Relaxed structures from a DFT study of interstitial F at the basal ⟨a⟩ edge dislocation in Co (P63/mmc)

They can include metastable forms and reference structures, such as a clean host or a free molecule. Learned potentials proposed many of the starting structures, and made any amorphous part.

The defect in the perfect supercell (Co256F, net moment 423.8 μB), relaxed in RPBE with the first 16 atoms held:
257
Lattice="20.1267 0 0 10.0633 16.312 0 0 0 8.7151" pbc="T T T"
Co 11.321 2.039 0.726
Co 11.321 6.117 0.726
Co 21.384 14.273 0.726
Co 10.063 6.117 2.905
Co 12.579 6.117 2.905
Co 11.321 0 3.631
Co 11.321 4.078 3.631
Co 21.385 12.234 3.631
Co 11.321 2.039 5.084
Co 11.321 6.117 5.084
Co 21.384 14.273 5.084
Co 10.063 6.117 7.263
Co 12.579 6.117 7.263
Co 11.321 0 7.989
Co 11.321 4.078 7.989
Co 21.385 12.234 7.989
Co 8.823 2.047 0.723
Co 13.82 2.047 0.723
Co 3.815 2.064 0.715
Co 6.325 2.056 0.722
Co 16.318 2.056 0.722
Co 18.828 2.063 0.716
Co 21.385 2.174 0.741
Co 3.777 6.125 0.73
Co 6.295 6.122 0.728
Co 8.808 6.12 0.727
Co 13.834 6.12 0.728
Co 16.349 6.122 0.729
Co 18.866 6.125 0.731
Co 21.385 6.119 0.733
Co 6.285 10.189 0.729
Co 8.802 10.186 0.731
Co 11.322 10.191 0.732
Co 13.841 10.185 0.73
Co 16.359 10.189 0.729
Co 18.873 10.191 0.728
Co 21.385 10.191 0.727
Co 23.898 10.191 0.728
Co 11.321 14.13 0.743
Co 13.879 14.248 0.716
Co 28.892 14.247 0.716
Co 16.389 14.255 0.722
Co 18.887 14.264 0.723
Co 23.884 14.264 0.723
Co 26.382 14.255 0.722
F 11.318 16.304 0.738
Co 5.201 -0.001 1.448
Co 17.439 -0.001 1.449
Co 7.62 -0.001 1.457
Co 10.08 0 1.454
Co 12.56 -0.001 1.454
Co 15.021 -0.001 1.459
Co 2.53 4.084 1.464
Co 5.046 4.09 1.456
Co 7.558 4.086 1.455
Co 10.066 4.082 1.453
Co 12.574 4.082 1.453
Co 15.082 4.086 1.455
Co 17.594 4.089 1.456
Co 20.111 4.084 1.464
Co 5.03 8.156 1.455
Co 7.546 8.154 1.455
Co 10.062 8.156 1.455
Co 12.577 8.156 1.455
Co 15.094 8.154 1.455
Co 17.61 8.156 1.455
Co 20.126 8.154 1.456
Co 22.641 8.154 1.456
Co 10.047 12.225 1.464
Co 12.594 12.225 1.464
Co 15.109 12.221 1.456
Co 17.621 12.224 1.455
Co 20.13 12.228 1.453
Co 22.637 12.228 1.453
Co 25.146 12.224 1.456
Co 27.658 12.221 1.456
Co 2.944 0.003 1.68
Co 19.696 -0.001 1.684
Co 5.05 2.048 2.902
Co 7.565 2.043 2.904
Co 10.07 2.043 2.903
Co 12.574 2.043 2.903
Co 15.079 2.043 2.904
Co 17.593 2.048 2.903
Co 5.035 6.122 2.909
Co 7.55 6.119 2.908
Co 15.094 6.119 2.908
Co 17.608 6.122 2.91
Co 20.128 6.122 2.915
Co 22.642 6.122 2.914
Co 7.545 10.188 2.909
Co 10.065 10.187 2.914
Co 12.579 10.188 2.914
Co 15.099 10.189 2.909
Co 17.614 10.192 2.909
Co 20.129 10.194 2.907
Co 22.642 10.193 2.906
Co 25.156 10.192 2.908
Co 15.114 14.263 2.902
Co 17.629 14.268 2.903
Co 20.134 14.268 2.903
Co 22.638 14.268 2.903
Co 25.143 14.268 2.904
Co 27.657 14.263 2.903
Co 2.522 2.058 2.951
Co 20.121 2.057 2.951
Co 10.057 14.253 2.952
Co 12.586 14.253 2.951
Co 1.256 -0.001 3.629
Co 6.357 -0.001 3.649
Co 8.836 -0.001 3.639
Co 13.806 -0.001 3.638
Co 3.785 4.089 3.635
Co 6.297 4.077 3.633
Co 8.81 4.081 3.633
Co 13.831 4.081 3.633
Co 16.343 4.077 3.633
Co 18.855 4.089 3.636
Co 21.383 4.08 3.64
Co 6.288 8.155 3.633
Co 8.804 8.154 3.633
Co 11.32 8.154 3.634
Co 13.836 8.153 3.633
Co 16.352 8.155 3.633
Co 18.868 8.157 3.634
Co 21.384 8.156 3.635
Co 23.899 8.156 3.634
Co 8.791 12.221 3.636
Co 11.32 12.23 3.639
Co 13.849 12.221 3.636
Co 16.36 12.233 3.633
Co 18.874 12.229 3.633
Co 23.894 12.229 3.633
Co 26.407 12.233 3.633
Co 3.908 -0.002 3.716
Co 16.285 -0.001 3.651
Co 18.733 -0.001 3.719
Co 1.258 2.038 5.118
Co 6.31 2.043 5.085
Co 8.818 2.042 5.081
Co 13.826 2.043 5.081
Co 16.334 2.043 5.086
Co 3.805 2.063 5.099
Co 18.838 2.063 5.1
Co 3.777 6.123 5.09
Co 6.293 6.119 5.085
Co 8.808 6.117 5.085
Co 13.835 6.117 5.085
Co 16.35 6.119 5.085
Co 18.866 6.123 5.09
Co 21.385 6.123 5.093
Co 6.286 10.191 5.085
Co 8.803 10.188 5.09
Co 11.322 10.187 5.092
Co 13.841 10.188 5.09
Co 16.358 10.192 5.086
Co 18.872 10.194 5.086
Co 21.385 10.194 5.085
Co 23.899 10.193 5.086
Co 13.869 14.247 5.099
Co 28.902 14.247 5.1
Co 11.322 14.271 5.118
Co 16.374 14.268 5.085
Co 18.881 14.269 5.081
Co 23.889 14.268 5.081
Co 26.397 14.267 5.086
Co 2.608 -0.001 5.71
Co 30.097 16.31 5.713
Co 7.584 -0.001 5.817
Co 10.074 0 5.813
Co 12.566 -0.001 5.813
Co 15.056 -0.001 5.817
Co 5.042 4.09 5.816
Co 7.553 4.081 5.811
Co 10.065 4.08 5.81
Co 12.575 4.08 5.81
Co 15.086 4.081 5.811
Co 17.598 4.09 5.816
Co 20.121 4.089 5.808
Co 22.646 4.089 5.807
Co 5.031 8.156 5.811
Co 7.546 8.154 5.811
Co 10.062 8.152 5.812
Co 12.578 8.152 5.811
Co 15.094 8.154 5.811
Co 17.609 8.156 5.811
Co 20.125 8.158 5.812
Co 22.641 8.158 5.812
Co 10.058 12.221 5.807
Co 12.582 12.221 5.807
Co 15.105 12.22 5.816
Co 17.617 12.229 5.811
Co 20.129 12.23 5.811
Co 22.639 12.231 5.811
Co 25.15 12.229 5.811
Co 27.661 12.22 5.816
Co 5.098 -0.001 5.85
Co 17.542 -0.001 5.851
Co 5.062 2.049 7.268
Co 7.567 2.045 7.26
Co 10.07 2.043 7.261
Co 12.573 2.043 7.26
Co 15.076 2.045 7.261
Co 17.582 2.049 7.27
Co 2.556 2.064 7.266
Co 20.088 2.064 7.267
Co 5.037 6.124 7.266
Co 7.551 6.12 7.263
Co 15.092 6.12 7.263
Co 17.606 6.124 7.266
Co 20.124 6.125 7.268
Co 22.646 6.125 7.268
Co 7.543 10.186 7.266
Co 10.061 10.186 7.268
Co 12.583 10.186 7.268
Co 15.101 10.186 7.266
Co 17.615 10.191 7.264
Co 20.13 10.194 7.264
Co 22.641 10.193 7.264
Co 25.155 10.191 7.263
Co 10.027 14.248 7.267
Co 12.618 14.248 7.266
Co 15.125 14.262 7.269
Co 17.631 14.266 7.261
Co 20.134 14.269 7.261
Co 22.637 14.269 7.26
Co 25.14 14.266 7.26
Co 27.646 14.261 7.269
Co 1.26 0.004 7.523
Co 3.82 -0.001 7.98
Co 6.337 -0.001 7.991
Co 8.828 -0.001 7.989
Co 13.812 -0.001 7.99
Co 16.304 -0.001 7.991
Co 18.82 -0.001 7.981
Co 3.781 4.092 7.99
Co 6.298 4.089 7.99
Co 8.809 4.084 7.989
Co 13.831 4.084 7.989
Co 16.342 4.089 7.99
Co 18.859 4.092 7.991
Co 21.384 4.086 7.98
Co 6.288 8.155 7.991
Co 8.804 8.155 7.99
Co 11.32 8.154 7.991
Co 13.836 8.154 7.99
Co 16.352 8.155 7.991
Co 18.868 8.156 7.991
Co 21.384 8.155 7.992
Co 23.899 8.156 7.991
Co 8.796 12.219 7.991
Co 11.32 12.223 7.979
Co 13.844 12.218 7.99
Co 16.362 12.222 7.99
Co 18.874 12.227 7.989
Co 23.894 12.227 7.989
Co 26.405 12.221 7.99

The defect in the perfect supercell (Co256F, net moment 423.7 μB), relaxed in RPBE with the first 20 atoms held:
257
Lattice="20.1267 0 0 10.0633 16.312 0 0 0 8.7151" pbc="T T T"
Co 8.805 6.117 0.726
Co 11.321 6.117 0.726
Co 10.063 0 1.453
Co 10.063 4.078 1.453
Co 20.127 12.234 1.453
Co 10.063 2.039 2.905
Co 10.063 6.117 2.905
Co 20.126 14.273 2.905
Co 18.869 12.234 3.631
Co 21.385 12.234 3.631
Co 8.805 6.117 5.084
Co 11.321 6.117 5.084
Co 10.063 0 5.81
Co 10.063 4.078 5.81
Co 20.127 12.234 5.81
Co 10.063 2.039 7.263
Co 10.063 6.117 7.263
Co 20.126 14.273 7.263
Co 18.869 12.234 7.989
Co 21.385 12.234 7.989
F 20.126 1.02 0
Co 3.845 2.037 0.724
Co 6.324 2.041 0.726
Co 8.815 2.041 0.725
Co 11.314 2.04 0.726
Co 13.804 2.041 0.727
Co 16.283 2.037 0.725
Co 3.787 6.137 0.722
Co 6.297 6.122 0.727
Co 13.831 6.122 0.726
Co 16.341 6.138 0.722
Co 18.865 6.128 0.728
Co 21.39 6.128 0.728
Co 6.29 10.191 0.728
Co 8.806 10.193 0.729
Co 11.323 10.194 0.729
Co 13.838 10.191 0.729
Co 16.354 10.196 0.726
Co 18.871 10.196 0.726
Co 21.385 10.196 0.726
Co 23.901 10.196 0.726
Co 8.799 14.255 0.735
Co 11.328 14.256 0.735
Co 13.849 14.264 0.726
Co 16.364 14.269 0.724
Co 18.874 14.271 0.726
Co 21.382 14.271 0.726
Co 23.891 14.269 0.724
Co 26.406 14.265 0.726
Co 1.472 2.168 0.834
Co 18.656 2.167 0.837
Co 20.126 4.092 1.446
Co 20.126 8.158 1.45
Co 2.559 4.125 1.465
Co 5.053 4.088 1.454
Co 7.557 4.081 1.456
Co 12.568 4.081 1.455
Co 15.072 4.088 1.455
Co 17.566 4.124 1.465
Co 5.034 8.161 1.454
Co 7.549 8.155 1.453
Co 10.062 8.154 1.452
Co 12.575 8.155 1.452
Co 15.09 8.161 1.454
Co 17.607 8.163 1.451
Co 22.644 8.162 1.451
Co 10.062 12.223 1.456
Co 12.586 12.226 1.455
Co 15.101 12.232 1.453
Co 17.614 12.232 1.452
Co 22.639 12.232 1.452
Co 25.151 12.232 1.453
Co 27.665 12.226 1.455
Co 12.625 16.295 1.466
Co 15.125 16.307 1.454
Co 17.626 16.309 1.455
Co 22.626 16.309 1.456
Co 25.126 16.308 1.455
Co 27.626 16.296 1.468
Co 10.061 16.177 1.679
Co 2.565 2.036 2.933
Co 5.064 2.043 2.908
Co 7.563 2.04 2.906
Co 12.565 2.041 2.906
Co 15.064 2.043 2.909
Co 17.562 2.036 2.934
Co 20.127 2.054 2.93
Co 5.037 6.122 2.905
Co 7.551 6.119 2.905
Co 12.577 6.119 2.905
Co 15.091 6.122 2.905
Co 17.606 6.14 2.912
Co 20.127 6.126 2.91
Co 22.648 6.14 2.912
Co 7.547 10.19 2.907
Co 10.064 10.189 2.91
Co 12.582 10.189 2.907
Co 15.097 10.195 2.905
Co 17.612 10.198 2.905
Co 20.128 10.2 2.904
Co 22.643 10.198 2.905
Co 25.158 10.195 2.905
Co 12.587 14.263 2.912
Co 15.106 14.267 2.901
Co 17.617 14.27 2.904
Co 22.637 14.27 2.903
Co 25.149 14.267 2.902
Co 27.668 14.263 2.912
Co 10.064 14.226 2.956
Co 11.313 -0.001 3.632
Co 3.789 4.089 3.636
Co 6.299 4.082 3.634
Co 8.808 4.08 3.633
Co 11.316 4.08 3.633
Co 13.825 4.082 3.634
Co 16.335 4.089 3.637
Co 18.856 4.092 3.614
Co 21.395 4.092 3.613
Co 6.29 8.154 3.631
Co 8.805 8.153 3.632
Co 11.32 8.152 3.632
Co 13.834 8.154 3.631
Co 16.348 8.163 3.632
Co 18.868 8.167 3.627
Co 21.383 8.167 3.626
Co 23.903 8.163 3.632
Co 8.796 12.214 3.635
Co 11.33 12.213 3.634
Co 13.843 12.229 3.63
Co 16.356 12.232 3.632
Co 23.896 12.231 3.631
Co 26.409 12.229 3.63
Co 13.871 16.307 3.624
Co 16.373 16.309 3.631
Co 18.874 16.31 3.632
Co 23.879 16.31 3.632
Co 26.38 16.307 3.625
Co 1.293 -0.001 3.662
Co 28.895 16.31 3.664
Co 1.295 2.041 5.052
Co 3.809 2.044 5.09
Co 6.311 2.041 5.083
Co 8.813 2.04 5.083
Co 11.315 2.041 5.083
Co 13.817 2.041 5.084
Co 16.318 2.044 5.092
Co 18.833 2.04 5.053
Co 3.781 6.122 5.086
Co 6.294 6.12 5.084
Co 13.833 6.119 5.084
Co 16.346 6.122 5.085
Co 18.86 6.138 5.081
Co 21.394 6.137 5.081
Co 6.286 10.188 5.083
Co 8.807 10.184 5.089
Co 11.322 10.184 5.089
Co 13.842 10.188 5.083
Co 16.356 10.197 5.084
Co 18.87 10.198 5.084
Co 21.385 10.198 5.083
Co 23.899 10.197 5.084
Co 8.795 14.259 5.102
Co 11.333 14.258 5.102
Co 13.855 14.262 5.078
Co 16.364 14.269 5.081
Co 18.874 14.271 5.083
Co 21.382 14.271 5.082
Co 23.891 14.269 5.081
Co 26.4 14.261 5.079
Co 2.564 0.003 5.781
Co 7.561 -0.002 5.809
Co 12.563 -0.001 5.809
Co 17.561 0.003 5.783
Co 2.522 4.088 5.803
Co 5.041 4.084 5.814
Co 7.552 4.081 5.812
Co 12.572 4.081 5.812
Co 15.083 4.084 5.814
Co 17.602 4.088 5.804
Co 20.126 4.125 5.76
Co 5.032 8.156 5.81
Co 7.546 8.153 5.811
Co 10.062 8.15 5.812
Co 12.578 8.153 5.81
Co 15.093 8.156 5.81
Co 17.608 8.162 5.808
Co 20.126 8.162 5.806
Co 22.643 8.161 5.808
Co 7.541 12.211 5.804
Co 10.062 12.225 5.805
Co 12.584 12.21 5.803
Co 15.098 12.229 5.81
Co 17.613 12.232 5.81
Co 22.639 12.232 5.81
Co 25.153 12.229 5.81
Co 10.063 16.297 5.786
Co 15.125 16.308 5.806
Co 25.126 16.308 5.807
Co 20.129 2.174 7.036
Co 2.564 2.055 7.247
Co 17.564 2.055 7.249
Co 12.624 14.227 7.25
Co 5.064 2.043 7.26
Co 7.564 2.042 7.26
Co 12.563 2.042 7.261
Co 15.064 2.044 7.262
Co 5.039 6.119 7.262
Co 7.551 6.119 7.263
Co 12.576 6.119 7.263
Co 15.089 6.119 7.262
Co 17.604 6.125 7.26
Co 20.128 6.128 7.259
Co 22.651 6.125 7.26
Co 7.546 10.189 7.264
Co 10.064 10.193 7.266
Co 12.582 10.188 7.264
Co 15.1 10.19 7.262
Co 17.615 10.196 7.263
Co 20.128 10.197 7.263
Co 22.641 10.195 7.263
Co 25.155 10.19 7.261
Co 27.631 14.226 7.251
Co 10.064 14.259 7.27
Co 15.118 14.263 7.261
Co 17.622 14.27 7.26
Co 22.633 14.27 7.26
Co 25.137 14.263 7.261
Co 11.533 16.184 7.88
Co 28.718 16.183 7.882
Co 3.843 0.002 7.99
Co 8.813 -0.002 7.989
Co 11.312 -0.002 7.99
Co 16.282 0.002 7.991
Co 3.784 4.086 7.989
Co 6.299 4.082 7.992
Co 8.808 4.08 7.99
Co 11.316 4.08 7.99
Co 13.825 4.082 7.992
Co 16.34 4.087 7.989
Co 18.861 4.095 7.98
Co 21.391 4.096 7.98
Co 6.289 8.155 7.989
Co 8.805 8.155 7.99
Co 11.319 8.155 7.989
Co 13.836 8.155 7.989
Co 16.351 8.16 7.987
Co 18.867 8.157 7.986
Co 21.384 8.158 7.986
Co 23.9 8.16 7.987
Co 8.8 12.223 7.988
Co 11.325 12.223 7.987
Co 13.849 12.213 7.994
Co 16.359 12.229 7.989
Co 23.893 12.229 7.989
Co 26.403 12.214 7.994
Co 16.386 16.31 7.988
Co 23.866 16.31 7.989
